Relaxed structures from a DFT study of Al(CH3) adsorbed on Al-terminated Al3Ta(110)

They can include metastable forms and reference structures, such as a clean host or a free molecule. Learned potentials proposed many of the starting structures, and made any amorphous part.

A slab (Al67CH3Ta18), relaxed in rev-vdW-DF2 with the first 48 atoms held:
89
Lattice="10.8783 0 0 -2.7196 12.8247 0 0 0 25" pbc="T T F"
Al 1.36 2.138 6
Al 4.079 2.138 6
Al 6.799 2.138 6
Al 9.518 2.138 6
Al -1.36 6.412 6
Al 1.36 6.412 6
Al 4.079 6.412 6
Al 6.799 6.412 6
Al -1.36 10.687 6
Al 1.36 10.687 6
Al 4.079 10.687 6
Al 6.799 10.687 6
Al 0 0 7.36
Ta 2.72 0 7.36
Al 5.439 0 7.36
Ta 8.159 0 7.36
Ta 0 4.275 7.36
Al 2.72 4.275 7.36
Ta 5.439 4.275 7.36
Al 8.159 4.275 7.36
Al 0 8.55 7.36
Ta 2.72 8.55 7.36
Al 5.439 8.55 7.36
Ta 8.159 8.55 7.36
Al 1.36 2.138 8.72
Al 4.079 2.138 8.72
Al 6.799 2.138 8.72
Al 9.518 2.138 8.72
Al -1.36 6.412 8.72
Al 1.36 6.412 8.72
Al 4.079 6.412 8.72
Al 6.799 6.412 8.72
Al -1.36 10.687 8.72
Al 1.36 10.687 8.72
Al 4.079 10.687 8.72
Al 6.799 10.687 8.72
Ta 0 0 10.079
Al 2.72 0 10.079
Ta 5.439 0 10.079
Al 8.159 0 10.079
Al 0 4.275 10.079
Ta 2.72 4.275 10.079
Al 5.439 4.275 10.079
Ta 8.159 4.275 10.079
Ta 0 8.55 10.079
Al 2.72 8.55 10.079
Ta 5.439 8.55 10.079
Al 8.159 8.55 10.079
Al 1.358 2.136 11.412
Al 4.078 2.138 11.411
Al 6.802 2.141 11.409
Al 9.518 2.139 11.412
Al -1.361 6.415 11.413
Al 1.361 6.409 11.4
Al 4.079 6.407 11.399
Al 6.8 6.414 11.413
Al -1.359 10.693 11.414
Al 1.365 10.683 11.449
Al 4.073 10.682 11.444
Al 6.8 10.692 11.414
Ta 2.711 0.011 12.768
Ta 8.164 0.014 12.773
Ta -0.005 4.268 12.788
Ta 5.445 4.267 12.787
Ta 2.722 8.51 12.774
Ta 8.159 8.556 12.79
Al 0 0.006 13.007
Al 5.438 0.022 12.976
Al 2.72 4.258 13.01
Al 8.159 4.277 13.01
Al -0.005 8.573 12.988
Al 5.446 8.569 12.987
Al 1.335 6.371 14.019
Al 4.105 6.373 14.02
Al 1.362 2.137 14.055
Al 4.074 2.136 14.054
Al 6.802 2.139 14.052
Al 9.517 2.139 14.051
Al 6.804 6.415 14.053
Al 9.515 6.418 14.053
Al -1.369 10.701 14.065
Al 6.803 10.7 14.066
Al 1.334 10.813 14.144
Al 4.094 10.794 14.129
Al 2.673 8.791 15.382
C 2.648 8.397 17.307
H 3.459 7.7 17.572
H 1.694 7.919 17.584
H 2.762 9.307 17.913

A slab (Al67CH3Ta18), relaxed in rev-vdW-DF2 with the first 48 atoms held:
89
Lattice="10.8783 0 0 -2.7196 12.8247 0 0 0 25" pbc="T T F"
Al 1.36 2.138 6
Al 4.079 2.138 6
Al 6.799 2.138 6
Al 9.518 2.138 6
Al -1.36 6.412 6
Al 1.36 6.412 6
Al 4.079 6.412 6
Al 6.799 6.412 6
Al -1.36 10.687 6
Al 1.36 10.687 6
Al 4.079 10.687 6
Al 6.799 10.687 6
Al 0 0 7.36
Ta 2.72 0 7.36
Al 5.439 0 7.36
Ta 8.159 0 7.36
Ta 0 4.275 7.36
Al 2.72 4.275 7.36
Ta 5.439 4.275 7.36
Al 8.159 4.275 7.36
Al 0 8.55 7.36
Ta 2.72 8.55 7.36
Al 5.439 8.55 7.36
Ta 8.159 8.55 7.36
Al 1.36 2.138 8.72
Al 4.079 2.138 8.72
Al 6.799 2.138 8.72
Al 9.518 2.138 8.72
Al -1.36 6.412 8.72
Al 1.36 6.412 8.72
Al 4.079 6.412 8.72
Al 6.799 6.412 8.72
Al -1.36 10.687 8.72
Al 1.36 10.687 8.72
Al 4.079 10.687 8.72
Al 6.799 10.687 8.72
Ta 0 0 10.079
Al 2.72 0 10.079
Ta 5.439 0 10.079
Al 8.159 0 10.079
Al 0 4.275 10.079
Ta 2.72 4.275 10.079
Al 5.439 4.275 10.079
Ta 8.159 4.275 10.079
Ta 0 8.55 10.079
Al 2.72 8.55 10.079
Ta 5.439 8.55 10.079
Al 8.159 8.55 10.079
Al 1.358 2.14 11.413
Al 4.08 2.133 11.399
Al 6.799 2.134 11.4
Al 9.519 2.14 11.413
Al -1.359 6.418 11.413
Al 1.361 6.418 11.414
Al 4.084 6.407 11.441
Al -1.359 10.689 11.411
Al 1.36 10.685 11.413
Al 4.079 10.688 11.411
Al 6.803 10.691 11.409
Al 6.792 6.408 11.451
Ta 5.436 4.235 12.775
Ta -0.002 4.281 12.79
Ta 2.717 8.557 12.773
Ta 8.169 8.568 12.768
Ta -0.004 12.817 12.788
Ta 5.445 12.818 12.787
Al 0.001 0.003 13.01
Al 2.712 4.292 12.985
Al 8.163 4.3 12.99
Al 0.004 8.556 13.007
Al 5.441 8.573 12.976
Al 2.719 12.807 13.01
Al 4.052 2.099 14.018
Al 6.822 2.094 14.02
Al -1.36 10.689 14.05
Al 1.355 2.142 14.054
Al 9.523 2.142 14.052
Al -1.348 6.429 14.066
Al 1.358 6.423 14.065
Al 4.072 6.51 14.125
Al 6.831 6.549 14.148
Al 1.364 10.687 14.055
Al 4.078 10.686 14.054
Al 6.805 10.689 14.052
Al 5.533 4.515 15.382
C 5.591 4.13 17.308
H 4.873 3.337 17.572
H 6.596 3.78 17.593
H 5.359 5.021 17.908

A slab (Al67CH3Ta18), relaxed in rev-vdW-DF2 with the first 48 atoms held:
89
Lattice="10.8783 0 0 -2.7196 12.8247 0 0 0 25" pbc="T T F"
Al 1.36 2.138 6
Al 4.079 2.138 6
Al 6.799 2.138 6
Al 9.518 2.138 6
Al -1.36 6.412 6
Al 1.36 6.412 6
Al 4.079 6.412 6
Al 6.799 6.412 6
Al -1.36 10.687 6
Al 1.36 10.687 6
Al 4.079 10.687 6
Al 6.799 10.687 6
Al 0 0 7.36
Ta 2.72 0 7.36
Al 5.439 0 7.36
Ta 8.159 0 7.36
Ta 0 4.275 7.36
Al 2.72 4.275 7.36
Ta 5.439 4.275 7.36
Al 8.159 4.275 7.36
Al 0 8.55 7.36
Ta 2.72 8.55 7.36
Al 5.439 8.55 7.36
Ta 8.159 8.55 7.36
Al 1.36 2.138 8.72
Al 4.079 2.138 8.72
Al 6.799 2.138 8.72
Al 9.518 2.138 8.72
Al -1.36 6.412 8.72
Al 1.36 6.412 8.72
Al 4.079 6.412 8.72
Al 6.799 6.412 8.72
Al -1.36 10.687 8.72
Al 1.36 10.687 8.72
Al 4.079 10.687 8.72
Al 6.799 10.687 8.72
Ta 0 0 10.079
Al 2.72 0 10.079
Ta 5.439 0 10.079
Al 8.159 0 10.079
Al 0 4.275 10.079
Ta 2.72 4.275 10.079
Al 5.439 4.275 10.079
Ta 8.159 4.275 10.079
Ta 0 8.55 10.079
Al 2.72 8.55 10.079
Ta 5.439 8.55 10.079
Al 8.159 8.55 10.079
Al 1.352 2.13 11.422
Al 4.086 2.13 11.421
Al 6.801 2.143 11.418
Al 9.516 2.143 11.418
Al 1.352 6.42 11.422
Al 4.086 6.419 11.421
Al 6.801 6.407 11.418
Al 9.516 6.407 11.419
Al -1.359 10.687 11.416
Al 1.36 10.687 11.418
Al 4.079 10.687 11.416
Al 6.799 10.688 11.414
Al 2.717 4.275 12.716
Ta 0.005 4.274 12.818
Ta 5.431 4.276 12.822
Ta 2.721 8.553 12.779
Ta 8.159 8.552 12.788
Ta -0.001 12.822 12.779
Ta 5.44 12.823 12.788
Al 8.158 4.275 13.043
Al -0.004 8.567 13.005
Al 5.444 8.569 13.003
Al 2.725 12.805 13.003
Al 8.155 12.808 13.005
Al 1.377 2.106 14.089
Al 4.067 2.1 14.083
Al 6.809 2.123 14.063
Al 9.509 2.124 14.061
Al 1.376 6.443 14.088
Al 4.064 6.449 14.086
Al 6.811 6.427 14.061
Al 9.511 6.425 14.063
Al -1.354 10.69 14.061
Al 1.36 10.687 14.067
Al 4.074 10.684 14.061
Al 6.799 10.687 14.059
Al 2.747 4.275 15.287
C 2.721 4.269 17.267
H 1.684 4.383 17.619
H 3.123 3.325 17.661
H 3.317 5.104 17.664
